Relaxed structures: Pnma PtSi(101) on P-6m2 WC(10-11)

3 cells of PtSi(101) on 8 of WC(10-11), with [10-1] along [11-2-3]; the film is strained by +0.5% and −0.8% in the plane and +0.2% along its normal. The learned potential PET-MAD placed the film on the substrate, for up to three pairs of terminations. DFT then relaxed up to 6 Å on each side of the interface, with the rest of the substrate held and the rest of the film rigid, and the same atoms of each slab alone.

The interface (56 C, 36 Pt, 36 Si and 56 W atoms), relaxed in r2SCAN+rVV10:
184
Lattice="-2.9049 7.5774 0 -10.1672 -3.7887 0 0 0 38.4" pbc="T T F"
C -10.17 -0.844 7.081
C -7.265 -0.844 7.081
C -4.36 -0.844 7.081
C -11.622 2.945 7.081
C -8.717 2.945 7.081
C -5.812 2.945 7.081
C -2.908 2.945 7.081
C -4.36 6.734 7.081
W -8.713 -2.392 7.367
W -10.165 1.397 7.367
W -7.26 1.397 7.367
W -4.355 1.397 7.367
W -1.45 1.397 7.367
W -8.713 5.185 7.367
W -5.808 5.185 7.367
W -2.903 5.185 7.367
C -10.168 -2.931 8.923
C -11.62 0.858 8.923
C -8.715 0.858 8.923
C -5.81 0.858 8.923
C -2.905 0.858 8.923
C -10.168 4.646 8.923
C -7.263 4.646 8.923
C -4.358 4.646 8.923
W -10.168 -0.765 9.216
W -7.263 -0.765 9.216
W -4.358 -0.765 9.216
W -11.62 3.023 9.216
W -8.716 3.023 9.216
W -5.81 3.023 9.216
W -2.906 3.023 9.216
W -4.358 6.812 9.216
C -8.716 -1.276 10.819
C -5.811 -1.276 10.819
C -10.169 2.512 10.819
C -7.264 2.513 10.819
C -4.359 2.512 10.819
C -1.454 2.512 10.819
C -5.811 6.301 10.819
C -2.906 6.301 10.819
W -10.167 -2.887 11.123
W -11.62 0.901 11.123
W -8.715 0.901 11.123
W -5.81 0.901 11.123
W -2.905 0.901 11.123
W -10.167 4.69 11.123
W -7.262 4.69 11.123
W -4.357 4.69 11.123
C -10.167 0.393 12.701
C -7.262 0.393 12.701
C -4.357 0.393 12.701
C -1.452 0.393 12.701
C -11.62 4.182 12.701
C -8.715 4.182 12.701
C -5.81 4.182 12.701
C -2.905 4.182 12.701
W -8.715 -1.223 13.015
W -5.81 -1.223 13.015
W -10.167 2.566 13.015
W -7.262 2.566 13.015
W -4.357 2.566 13.015
W -1.452 2.566 13.015
W -5.81 6.355 13.015
W -2.905 6.355 13.015
C -10.166 -1.728 14.574
C -7.258 -1.721 14.591
C -11.618 2.057 14.578
C -8.709 2.06 14.591
C -5.815 2.057 14.595
C -2.909 2.058 14.575
C -7.262 5.855 14.591
C -4.362 5.85 14.587
W -10.162 0.447 14.887
W -4.365 0.448 14.902
W -1.456 0.446 14.886
W -7.26 0.45 14.906
W -11.615 4.234 14.879
W -8.711 4.235 14.889
W -5.812 4.234 14.894
W -2.91 4.234 14.879
C -10.162 3.729 16.439
C -4.368 3.736 16.438
C -1.456 3.723 16.424
C -2.905 7.535 16.449
C -8.711 -0.047 16.517
C -5.814 -0.043 16.521
C -2.906 -0.047 16.498
C -7.264 3.731 16.493
W -10.175 -1.679 16.755
W -7.254 -1.677 16.797
W -11.6 2.103 16.758
W -8.703 2.104 16.796
W -5.823 2.108 16.82
W -2.92 2.091 16.758
W -7.256 5.906 16.781
W -4.35 5.923 16.794
C -8.702 5.411 18.249
C -8.709 -2.177 18.272
C -10.164 1.619 18.274
C -1.478 1.619 18.265
C -2.849 5.387 18.32
C -5.8 5.453 18.261
C -7.268 1.578 18.408
C -4.361 1.616 18.391
W -10.123 -3.718 18.579
W -10.161 3.746 18.584
W -1.511 3.705 18.57
W -4.386 3.811 18.558
W -8.771 -0.014 18.681
W -5.816 -0.034 18.701
W -2.917 0.05 18.713
W -7.237 3.845 18.678
Si -12.101 2.102 20.092
Pt -7.45 1.448 20.684
Pt -3.881 2.334 20.671
Si -8.606 3.669 20.846
Si -5.062 4.826 20.789
Pt -7.326 5.799 20.762
Pt -7.995 -2.939 20.894
Pt -3.967 7.046 20.921
Pt -10.893 0.137 20.991
Si -6.727 -0.862 21.246
Si -10.19 -2.091 21.514
Si -3.265 0.25 21.519
Si -8.991 0.477 22.324
Si -5.606 1.697 22.25
Si -2.372 2.933 22.373
Si -6.945 4.811 22.924
Si -10.4 3.545 22.964
Si -3.543 6.027 23.024
Pt -4.929 -0.533 23.238
Pt -8.11 2.7 23.182
Pt -4.725 3.891 23.198
Pt -8.271 -1.711 23.293
Pt -1.514 0.744 23.329
Pt -11.487 1.443 23.323
Pt -5.78 1.676 24.74
Pt -9.123 0.445 24.793
Pt -2.413 2.929 24.795
Pt -8.9 4.831 24.825
Pt -5.51 6.108 24.834
Si -10.254 -1.716 24.944
Pt -12.293 3.609 24.856
Si -6.857 -0.487 24.961
Si -3.52 0.757 24.959
Si -11.446 1.361 25.639
Si -8.057 2.624 25.639
Si -4.668 3.886 25.639
Si -10.493 3.929 26.407
Si -7.104 5.192 26.407
Si -3.715 6.455 26.407
Si -8.788 -0.524 27.108
Si -5.399 0.739 27.108
Si -2.01 2.002 27.108
Pt -9.653 1.722 27.227
Pt -6.264 2.985 27.227
Pt -2.875 4.247 27.227
Pt -9.903 -2.678 27.289
Pt -6.514 -1.415 27.289
Pt -3.125 -0.152 27.289
Pt -10.776 -0.454 28.808
Pt -7.387 0.809 28.808
Pt -3.998 2.072 28.808
Pt -10.493 3.91 28.786
Pt -7.104 5.173 28.786
Pt -3.715 6.436 28.786
Si -11.64 1.817 29.071
Si -8.251 3.08 29.071
Si -4.862 4.343 29.071
Si -9.951 -2.599 29.744
Si -6.562 -1.336 29.744
Si -3.173 -0.073 29.744
Si -9.014 -0.014 30.633
Si -5.625 1.249 30.633
Si -2.236 2.511 30.633
Pt -8.165 -2.219 31.179
Pt -4.776 -0.956 31.179
Pt -1.387 0.307 31.179
Pt -11.336 0.994 31.217
Pt -7.947 2.257 31.217
Pt -4.558 3.519 31.217
Si -10.19 3.105 31.315
Si -6.801 4.368 31.315
Si -3.412 5.631 31.315

The strained slab of Pnma PtSi(101) alone (36 Pt and 36 Si atoms), relaxed in r2SCAN+rVV10:
72
Lattice="-2.9049 7.5774 0 -10.1672 -3.7887 0 0 0 24" pbc="T T F"
Si -11.721 2.175 6.671
Si -8.332 3.438 6.671
Si -4.943 4.7 6.671
Pt -10.565 4.25 6.775
Pt -7.176 5.513 6.775
Pt -3.787 6.776 6.775
Pt -10.859 -0.064 6.895
Pt -7.47 1.199 6.895
Pt -4.081 2.461 6.895
Si -10.008 -2.277 7.398
Si -6.619 -1.014 7.398
Si -3.23 0.249 7.398
Si -9.047 0.251 8.29
Si -5.657 1.513 8.29
Si -2.269 2.776 8.29
Si -10.272 3.454 8.941
Si -6.883 4.717 8.94
Si -3.494 5.98 8.94
Pt -8.223 -1.892 9.231
Pt -4.834 -0.629 9.231
Pt -1.445 0.634 9.231
Pt -11.427 1.381 9.245
Pt -8.038 2.644 9.245
Pt -4.649 3.907 9.245
Pt -9.104 0.359 10.747
Pt -5.715 1.622 10.747
Pt -2.326 2.885 10.747
Pt -12.253 3.537 10.825
Pt -8.864 4.8 10.825
Pt -5.475 6.063 10.825
Si -10.216 -1.803 10.915
Si -6.827 -0.54 10.915
Si -3.438 0.723 10.915
Si -11.399 1.303 11.615
Si -8.01 2.566 11.615
Si -4.621 3.829 11.615
Si -10.446 3.872 12.383
Si -7.057 5.135 12.383
Si -3.668 6.398 12.383
Si -8.741 -0.581 13.085
Si -5.352 0.681 13.085
Si -1.963 1.944 13.085
Pt -9.606 1.664 13.203
Pt -6.217 2.927 13.203
Pt -2.828 4.19 13.203
Pt -9.856 -2.736 13.265
Pt -6.467 -1.473 13.265
Pt -3.078 -0.21 13.265
Pt -10.729 -0.511 14.785
Pt -7.34 0.752 14.785
Pt -3.951 2.015 14.785
Pt -10.446 3.853 14.763
Pt -7.057 5.116 14.763
Pt -3.668 6.379 14.763
Si -11.593 1.759 15.048
Si -8.204 3.022 15.048
Si -4.815 4.285 15.048
Si -9.904 -2.656 15.721
Si -6.514 -1.393 15.721
Si -3.125 -0.13 15.721
Si -8.966 -0.072 16.61
Si -5.577 1.191 16.61
Si -2.188 2.454 16.61
Pt -8.118 -2.277 17.155
Pt -4.729 -1.014 17.155
Pt -1.339 0.249 17.155
Pt -11.289 0.936 17.194
Pt -7.899 2.199 17.194
Pt -4.511 3.462 17.194
Si -10.142 3.048 17.292
Si -6.753 4.31 17.292
Si -3.364 5.573 17.292
